Relaxed structures: Ge/Si0.03125Ge0.96875 on Si0.1875Ge0.8125(001)

Each layer is strained to the substrate's lattice, and an alloy is one quasirandom cell.

Bulk Si0.03125Ge0.96875, strained in its (001) plane (Si0.03125Ge0.96875), relaxed in r2SCAN+rVV10:
{"group": "P-4m2", "cell": {"a": 7.932, "c": 11.337}, "sites": [["Ge", "1b", 0.5, 0.5, 0], ["Ge", "1c", 0.5, 0.5, 0.5], ["Ge", "1d", 0, 0, 0.5], ["Ge", "2g", 0, 0.5, 0.5], ["Ge", "2g", 0, 0.5, 0], ["Ge", "4j", 0, 0.2465, 0.8771], ["Ge", "4j", 0, 0.25, 0.375], ["Ge", "4k", 0.2494, 0.5, 0.6255], ["Ge", "4k", 0.2499, 0.5, 0.125], ["Ge", "8l", 0.2494, 0.2495, 0.7506], ["Si", "1a", 0, 0, 0]]}

A superlattice of the two layers (94 Ge and 2 Si atoms), relaxed in r2SCAN:
96
Lattice="7.9323 0 0 0 7.9323 0 0 0 34.049" pbc="T T T"
Ge 0 0 0.716
Ge 3.966 0 0.714
Ge 0 3.966 0.714
Ge 3.966 3.966 0.702
Ge 1.983 0 2.134
Ge 5.949 0 2.134
Ge 1.986 3.966 2.13
Ge 5.947 3.966 2.13
Ge 1.984 1.984 3.552
Ge 5.948 1.984 3.552
Ge 1.984 5.948 3.552
Ge 5.948 5.948 3.552
Ge 0 1.984 4.972
Ge 3.966 1.983 4.973
Ge 0 5.949 4.972
Ge 3.966 5.949 4.973
Ge 0 0 6.392
Ge 3.966 0 6.393
Ge 0 3.966 6.393
Ge 3.966 3.966 6.393
Ge 1.983 0 7.813
Ge 5.949 0 7.813
Ge 1.983 3.966 7.813
Ge 5.949 3.966 7.813
Ge 1.984 1.983 9.233
Ge 5.949 1.983 9.233
Ge 1.984 5.949 9.233
Ge 5.949 5.949 9.233
Ge 0 1.984 10.652
Ge 3.966 1.985 10.655
Ge 0 5.949 10.652
Ge 3.966 5.948 10.655
Ge 0 0 12.071
Ge 3.966 0 12.073
Ge 0 3.966 12.073
Ge 3.966 3.966 12.08
Ge 1.982 0 13.492
Ge 5.95 0 13.492
Ge 1.979 3.966 13.499
Ge 5.953 3.966 13.499
Ge 1.978 1.979 14.917
Ge 5.954 1.979 14.917
Ge 1.978 5.954 14.917
Ge 5.954 5.954 14.917
Ge 3.966 1.982 16.328
Ge 3.966 5.951 16.328
Ge 0 1.957 16.35
Ge 0 5.975 16.35
Si 0 0 17.745
Ge 3.966 0 17.747
Ge 0 3.966 17.746
Ge 3.966 3.966 17.745
Ge 1.954 0 19.139
Ge 5.979 0 19.139
Ge 1.983 3.966 19.164
Ge 5.95 3.966 19.164
Ge 1.979 1.978 20.574
Ge 5.953 1.978 20.574
Ge 1.979 5.955 20.574
Ge 5.953 5.955 20.574
Ge 0 1.983 21.999
Ge 3.966 1.979 21.993
Ge 0 5.949 21.999
Ge 3.966 5.953 21.993
Ge 0 0 23.417
Ge 3.966 0 23.417
Ge 0 3.966 23.417
Ge 3.966 3.966 23.418
Ge 1.983 0 24.836
Ge 5.949 0 24.836
Ge 1.978 3.966 24.842
Ge 5.954 3.966 24.842
Ge 1.978 1.979 26.261
Ge 5.955 1.979 26.261
Ge 1.978 5.953 26.261
Ge 5.955 5.953 26.261
Ge 0 1.955 27.696
Ge 3.966 1.983 27.672
Ge 3.966 5.95 27.672
Ge 0 5.977 27.696
Si 0 0 29.09
Ge 3.966 0 29.09
Ge 0 3.966 29.091
Ge 3.966 3.966 29.091
Ge 1.955 0 30.485
Ge 5.978 0 30.485
Ge 1.982 3.966 30.509
Ge 5.95 3.966 30.509
Ge 1.978 1.977 31.92
Ge 5.954 1.977 31.92
Ge 1.978 5.955 31.92
Ge 5.954 5.955 31.92
Ge 0 1.982 33.345
Ge 3.966 1.976 33.335
Ge 0 5.95 33.345
Ge 3.966 5.956 33.335
